Relaxed surfaces of VBiO4 (I41/a)

Miller indices refer to the conventional cell with roughly a = 5.1 Å, c = 11.7 Å. A slab's termination, or an adsorbate's site, needn't be the most stable one. Unless it was free, the lattice is the bulk crystal's, which may come from another functional.

A (001) slab (4 Bi, 16 O and 4 V atoms), relaxed in r2SCAN+U:
24
Lattice="5.1233 0 0 0 5.1233 0 0 0 25.1053" pbc="T T F"
O 0.741 0.139 7.334
O 4.382 2.423 7.334
V 0 1.281 8.273
Bi 2.562 3.842 8.311
O 3.791 0.448 9.172
O 1.332 2.114 9.172
O 3.791 3.063 10.093
O 1.333 4.622 10.093
Bi 2.562 1.281 10.982
V 0 3.842 10.978
O 0.661 2.626 11.928
O 4.462 5.059 11.928
O 3.223 2.626 13.177
O 1.901 5.059 13.177
Bi 0 1.281 14.124
V 2.562 3.842 14.127
O 1.229 3.063 15.012
O 3.894 4.622 15.012
O 1.229 0.448 15.934
O 3.894 2.114 15.934
V 2.562 1.281 16.832
Bi 0 3.842 16.794
O 3.303 0.139 17.772
O 1.82 2.423 17.772

A (101) slab (6 Bi, 24 O and 6 V atoms), relaxed in r2SCAN+U:
36
Lattice="5.1233 0 0 -2.5617 6.3497 0 0 0 27.4517" pbc="T T F"
O -0.555 1.97 7.176
Bi 1.233 0.141 7.45
O 3.212 4.344 7.58
O 0.525 5.448 8.13
V 3.676 2.847 8.25
O 2.199 1.869 8.588
O 0.181 0.245 9.31
V 1.288 5.59 9.634
O -0.598 3.024 9.763
O 1.904 4.161 10.365
Bi 1.189 1.973 10.635
O 0.121 6.226 10.661
O -0.1 0.26 12.07
Bi -1.3 4.568 12.063
O 3.195 2.283 12.383
O 0.569 3.324 12.829
V 3.808 0.867 13.101
O -0.129 6.13 13.426
O 2.691 4.652 14.025
V 1.315 3.565 14.351
O 4.554 1.108 14.623
O 1.928 2.149 15.069
O 0.1 4.172 15.381
Bi -1.261 6.213 15.389
Bi 3.935 2.459 16.816
O 2.441 4.556 16.791
O 3.22 0.271 17.087
O 0.598 1.408 17.689
V 1.274 5.192 17.818
O -0.181 4.187 18.142
O 2.925 2.563 18.864
V 1.447 1.585 19.201
O 2.037 5.334 19.322
O 1.912 0.088 19.872
Bi -1.233 4.291 20.001
O 0.555 2.462 20.275

A (114) slab (10 Bi, 40 O and 10 V atoms), relaxed in r2SCAN+U:
60
Lattice="7.2455 0 0 3.6227 9.2873 0 0 0 27.9466" pbc="T T F"
O 6.899 8.093 7.439
V 6.396 7.981 8.946
O 3.198 1.709 9.093
Bi 9.921 8.169 9.053
O 5.857 6.376 9.194
O 4.902 9.02 9.233
O 6.034 1.076 9.403
O 2.691 5.822 9.619
Bi 1.158 1.834 9.94
O 4.978 3.635 9.928
O 7.895 8.225 9.922
V 4.622 1.984 10
Bi 6.101 5.195 11.053
V 2.608 5.285 11.188
O 10.345 8.214 11.201
O 2.183 3.591 11.315
O 4.204 1.462 11.569
O 5.931 7.613 11.731
O 1.385 0.873 11.901
O 6.701 2.834 11.888
O 8.592 6.167 11.896
O 4.176 5.516 12.009
V 4.549 8.487 12.182
Bi 8.144 8.453 12.298
Bi 2.662 2.553 13.398
O 5.945 0.736 13.543
V 6.326 2.419 13.456
O 6.681 5.414 13.621
O 4.187 8.038 13.755
O 4.871 3.364 13.881
O 2.374 4.714 14.066
O 3.059 0.041 14.191
O 7.81 2.664 14.325
O 8.546 7.342 14.403
Bi 4.583 5.525 14.549
V 8.165 5.659 14.491
Bi 9.97 8.913 15.649
V 6.319 8.878 15.764
O 3.07 2.562 15.938
O 5.861 7.205 16.046
O 5.899 1.911 16.051
O 7.79 5.244 16.059
O 1.314 0.465 16.216
O 3.041 6.616 16.378
O 5.063 4.487 16.632
O 7.768 9.151 16.746
V 4.638 2.793 16.759
Bi 1.144 2.883 16.893
V 2.624 6.094 17.947
O 2.268 4.443 18.018
Bi 6.088 6.244 18.007
O 10.219 9.14 18.024
O 4.554 2.256 18.328
O 8.457 7.002 18.543
O 5.966 8.345 18.714
O 1.389 1.703 18.753
O 4.047 6.369 18.853
Bi 8.193 9.196 18.894
V 0.849 0.097 19
O 3.969 9.273 20.508

A (112) slab (8 Bi, 32 O and 8 V atoms), relaxed in r2SCAN+U:
48
Lattice="6.847 0 0 0 7.2455 0 0 0 27.1382" pbc="T T F"
O 1.418 0.717 7.447
O 4.582 0.469 8.197
O 6.598 5.833 8.372
O 4.036 4.886 8.688
V 5.099 6.251 8.946
V 1.685 0.942 8.992
Bi 4.982 2.475 8.971
O 2.782 2.336 9.139
Bi 1.735 4.667 9.088
O 0.169 1.451 9.735
O 2.169 6.649 9.812
O 6.685 4.162 10.447
O 5.123 6.661 10.657
O 4.711 2.284 11.179
O 2.635 4.207 11.154
O 2.192 1.357 11.779
V 3.187 2.73 11.937
Bi 6.705 0.924 12.013
Bi 3.299 6.321 12.019
V 6.643 4.548 12.092
O 0.791 5.936 12.27
O 5.064 4.928 12.724
O 0.306 3.075 12.884
O 4.689 0.565 13.545
O 3.254 3.058 13.593
O 0.79 0.548 14.255
O 2.88 5.94 14.414
O 0.306 4.932 14.868
V 1.301 6.32 15.047
Bi 1.239 2.699 15.125
Bi 4.644 4.548 15.119
V 4.757 0.893 15.201
O 5.752 2.266 15.359
O 3.233 1.339 15.96
O 5.308 6.662 15.984
O 2.821 4.207 16.482
O 1.258 6.706 16.691
O 5.775 4.219 17.327
O 0.928 2.172 17.404
O 5.162 1.287 18
V 6.259 2.681 18.146
Bi 6.209 6.201 18.051
Bi 2.961 1.148 18.167
V 2.845 4.617 18.192
O 3.908 5.982 18.451
O 1.346 5.036 18.766
O 3.362 3.154 18.941
O 6.526 2.906 19.691
